Relaxed structures from a DFT study of an α-In2Se3-type monolayer of In2S3; at -2% biaxial strain

They can include metastable forms, forms that only their symmetry keeps from distorting, and reference structures, such as a clean host or a free molecule. Many lattices were held, and may come from another functional.

A free-standing sheet (2 In and 3 S atoms), relaxed in r2SCAN+rVV10:
5
Lattice="3.2842 -1.8961 0 3.2842 1.8961 0 0 0 21" pbc="T T F"
S 5.255 0 7.487
In 0.876 0 8.714
S 3.065 0 10.5
In 5.255 0 12.286
S 0.876 0 13.513

A free-standing sheet (2 In and 3 S atoms), relaxed in r2SCAN+rVV10:
5
Lattice="3.2842 -1.8961 0 3.2842 1.8961 0 0 0 21" pbc="T T F"
S 5.327 0 7.457
In 0.935 0 8.681
S 2.78 0 10.504
In 5.346 0 12.314
S 0.938 0 13.544

A free-standing sheet (2 In and 3 S atoms), relaxed in r2SCAN+rVV10:
5
Lattice="3.2842 -1.8961 0 3.2842 1.8961 0 0 0 21" pbc="T T F"
S 2.627 0 7.269
In 4.817 0 8.461
S 4.817 0 10.841
In 2.627 0 12.492
S 0.438 0 13.731

A free-standing sheet (2 In and 3 S atoms), relaxed in r2SCAN+rVV10:
5
Lattice="3.2842 -1.8961 0 3.2842 1.8961 0 0 0 21" pbc="T T F"
S 5.312 -0.036 7.456
In 0.929 -0.061 8.683
S 2.816 0.144 10.5
In 5.334 -0.016 12.317
S 0.936 -0.031 13.544

A free-standing sheet (2 In and 3 S atoms), relaxed in r2SCAN+rVV10 while held at one point of the path of reversal:
5
Lattice="3.2842 -1.8961 0 3.2842 1.8961 0 0 0 21" pbc="T T F"
S 5.304 -0.054 7.461
In 0.932 -0.081 8.69
S 2.88 0.211 10.504
In 5.296 -0.031 12.322
S 0.914 -0.045 13.546

A free-standing sheet (2 In and 3 S atoms), relaxed in r2SCAN+rVV10 while held at one point of the path of reversal:
5
Lattice="3.2842 -1.8961 0 3.2842 1.8961 0 0 0 21" pbc="T T F"
S 5.241 -0.066 7.463
In 0.853 -0.05 8.688
S 3.278 0.175 10.503
In 5.168 -0.043 12.321
S 0.786 -0.016 13.548

A free-standing sheet (2 In and 3 S atoms), relaxed in r2SCAN+rVV10:
5
Lattice="3.2842 -1.8961 0 3.2842 1.8961 0 0 0 21" pbc="T T F"
S 4.817 0.758 7.268
In 3.722 -1.138 8.508
S 2.627 0.758 10.16
In 2.627 0.758 12.539
S 4.817 0.758 13.732

A free-standing sheet (2 In and 3 S atoms), relaxed in r2SCAN:
5
Lattice="3.3004 -1.9055 0 3.3004 1.9055 0 0 0 21" pbc="T T F"
S 5.281 0 7.492
In 0.88 0 8.71
S 3.08 0 10.5
In 5.281 0 12.29
S 0.88 0 13.508

A free-standing sheet (2 In and 3 S atoms), relaxed in r2SCAN:
5
Lattice="3.3004 -1.9055 0 3.3004 1.9055 0 0 0 21" pbc="T T F"
S 0.001 0 7.281
In 2.202 0 8.463
S 2.2 0 10.847
In 4.4 0 12.5
S 6.599 0 13.731

A free-standing sheet (2 In and 3 S atoms), relaxed in r2SCAN:
5
Lattice="3.3004 -1.9055 0 3.3004 1.9055 0 0 0 21" pbc="T T F"
S 5.375 0 7.454
In 0.959 0 8.667
S 2.76 0 10.509
In 5.372 0 12.324
S 0.936 0 13.546

A free-standing sheet (2 In and 3 S atoms), relaxed in r2SCAN:
5
Lattice="3.3004 -1.9055 0 3.3004 1.9055 0 0 0 21" pbc="T T F"
S 2.64 0 7.276
In 4.841 0 8.458
S 4.841 0 10.841
In 2.64 0 12.494
S 0.44 0 13.724

A free-standing sheet (2 In and 3 S atoms), relaxed in r2SCAN:
5
Lattice="3.3004 -1.9055 0 3.3004 1.9055 0 0 0 21" pbc="T T F"
S 5.349 -0.033 7.455
In 0.943 -0.062 8.673
S 2.803 0.16 10.5
In 5.365 -0.023 12.327
S 0.942 -0.042 13.545

A free-standing sheet (2 In and 3 S atoms), relaxed in r2SCAN while held at one point of the path of reversal:
5
Lattice="3.3004 -1.9055 0 3.3004 1.9055 0 0 0 21" pbc="T T F"
S 5.342 -0.051 7.458
In 0.947 -0.085 8.679
S 2.858 0.229 10.503
In 5.332 -0.037 12.334
S 0.923 -0.056 13.549

A free-standing sheet (2 In and 3 S atoms), relaxed in r2SCAN while held at one point of the path of reversal:
5
Lattice="3.3004 -1.9055 0 3.3004 1.9055 0 0 0 21" pbc="T T F"
S 5.262 -0.082 7.46
In 0.85 -0.063 8.675
S 3.322 0.2 10.505
In 5.186 -0.044 12.332
S 0.782 -0.011 13.551

A free-standing sheet (2 In and 3 S atoms), relaxed in r2SCAN:
5
Lattice="3.3004 -1.9055 0 3.3004 1.9055 0 0 0 21" pbc="T T F"
S 4.841 0.762 7.275
In 3.74 -1.143 8.506
S 2.64 0.762 10.159
In 2.64 0.762 12.543
S 4.841 0.762 13.725

A free-standing sheet (2 In and 3 S atoms), relaxed in PBEsol:
5
Lattice="3.2766 -1.8918 0 3.2766 1.8918 0 0 0 21" pbc="T T F"
S 5.243 0 7.496
In 0.874 0 8.729
S 3.058 0 10.5
In 5.243 0 12.271
S 0.874 0 13.504

A free-standing sheet (2 In and 3 S atoms), relaxed in PBEsol:
5
Lattice="3.2766 -1.8918 0 3.2766 1.8918 0 0 0 21" pbc="T T F"
S 0 0 7.277
In 2.184 0 8.478
S 2.185 0 10.861
In 4.369 0 12.488
S 0 0 13.735

A free-standing sheet (2 In and 3 S atoms), relaxed in PBEsol:
5
Lattice="3.2766 -1.8918 0 3.2766 1.8918 0 0 0 21" pbc="T T F"
S 5.31 0 7.466
In 0.927 0 8.695
S 2.772 0 10.503
In 5.34 0 12.301
S 0.942 0 13.536

A free-standing sheet (2 In and 3 S atoms), relaxed in PBEsol:
5
Lattice="3.2766 -1.8918 0 3.2766 1.8918 0 0 0 21" pbc="T T F"
S 2.621 0 7.272
In 4.806 0 8.472
S 4.806 0 10.855
In 2.621 0 12.482
S 0.437 0 13.728

A free-standing sheet (2 In and 3 S atoms), relaxed in PBEsol:
5
Lattice="3.2766 -1.8918 0 3.2766 1.8918 0 0 0 21" pbc="T T F"
S 5.299 -0.04 7.464
In 0.924 -0.066 8.697
S 2.807 0.145 10.5
In 5.324 -0.011 12.303
S 0.937 -0.028 13.536

A free-standing sheet (2 In and 3 S atoms), relaxed in PBEsol while held at one point of the path of reversal:
5
Lattice="3.2766 -1.8918 0 3.2766 1.8918 0 0 0 21" pbc="T T F"
S 5.291 -0.057 7.469
In 0.928 -0.085 8.704
S 2.871 0.212 10.505
In 5.286 -0.027 12.308
S 0.915 -0.043 13.538

A free-standing sheet (2 In and 3 S atoms), relaxed in PBEsol while held at one point of the path of reversal:
5
Lattice="3.2766 -1.8918 0 3.2766 1.8918 0 0 0 21" pbc="T T F"
S 5.231 -0.063 7.471
In 0.853 -0.046 8.702
S 3.271 0.175 10.503
In 5.155 -0.047 12.307
S 0.781 -0.019 13.54

A free-standing sheet (2 In and 3 S atoms), relaxed in PBEsol:
5
Lattice="3.2766 -1.8918 0 3.2766 1.8918 0 0 0 21" pbc="T T F"
S 4.806 0.757 7.271
In 3.714 -1.135 8.518
S 2.621 0.757 10.145
In 2.621 0.757 12.528
S 4.806 0.757 13.729

A free-standing sheet (2 In and 3 S atoms), relaxed in LDA:
5
Lattice="3.2465 -1.8744 0 3.2465 1.8744 0 0 0 21" pbc="T T F"
S 5.194 0 7.512
In 0.866 0 8.743
S 3.03 0 10.5
In 5.194 0 12.257
S 0.866 0 13.488

A free-standing sheet (2 In and 3 S atoms), relaxed in LDA:
5
Lattice="3.2465 -1.8744 0 3.2465 1.8744 0 0 0 21" pbc="T T F"
S 0.004 -0.001 7.293
In 2.169 -0.001 8.49
S 2.163 0 10.859
In 4.326 0.001 12.474
S 6.489 0.001 13.719

A free-standing sheet (2 In and 3 S atoms), relaxed in LDA:
5
Lattice="3.2465 -1.8744 0 3.2465 1.8744 0 0 0 21" pbc="T T F"
S 5.252 0 7.487
In 0.911 0 8.715
S 2.767 0 10.501
In 5.288 0 12.282
S 0.933 0 13.515

A free-standing sheet (2 In and 3 S atoms), relaxed in LDA:
5
Lattice="3.2465 -1.8744 0 3.2465 1.8744 0 0 0 21" pbc="T T F"
S 2.597 0 7.288
In 4.762 0 8.484
S 4.762 0 10.853
In 2.597 0 12.468
S 0.433 0 13.712

A free-standing sheet (2 In and 3 S atoms), relaxed in LDA:
5
Lattice="3.2465 -1.8744 0 3.2465 1.8744 0 0 0 21" pbc="T T F"
S 5.245 -0.04 7.485
In 0.911 -0.062 8.716
S 2.798 0.134 10.5
In 5.271 -0.009 12.284
S 0.925 -0.023 13.515

A free-standing sheet (2 In and 3 S atoms), relaxed in LDA while held at one point of the path of reversal:
5
Lattice="3.2465 -1.8744 0 3.2465 1.8744 0 0 0 21" pbc="T T F"
S 5.237 -0.056 7.49
In 0.915 -0.079 8.723
S 2.865 0.201 10.505
In 5.231 -0.026 12.289
S 0.902 -0.039 13.517

A free-standing sheet (2 In and 3 S atoms), relaxed in LDA while held at one point of the path of reversal:
5
Lattice="3.2465 -1.8744 0 3.2465 1.8744 0 0 0 21" pbc="T T F"
S 5.184 -0.056 7.493
In 0.847 -0.041 8.722
S 3.225 0.16 10.502
In 5.114 -0.043 12.288
S 0.78 -0.019 13.519

A free-standing sheet (2 In and 3 S atoms), relaxed in LDA:
5
Lattice="3.2465 -1.8744 0 3.2465 1.8744 0 0 0 21" pbc="T T F"
S 4.762 0.75 7.287
In 3.679 -1.125 8.532
S 2.597 0.75 10.147
In 2.597 0.75 12.516
S 4.762 0.75 13.713
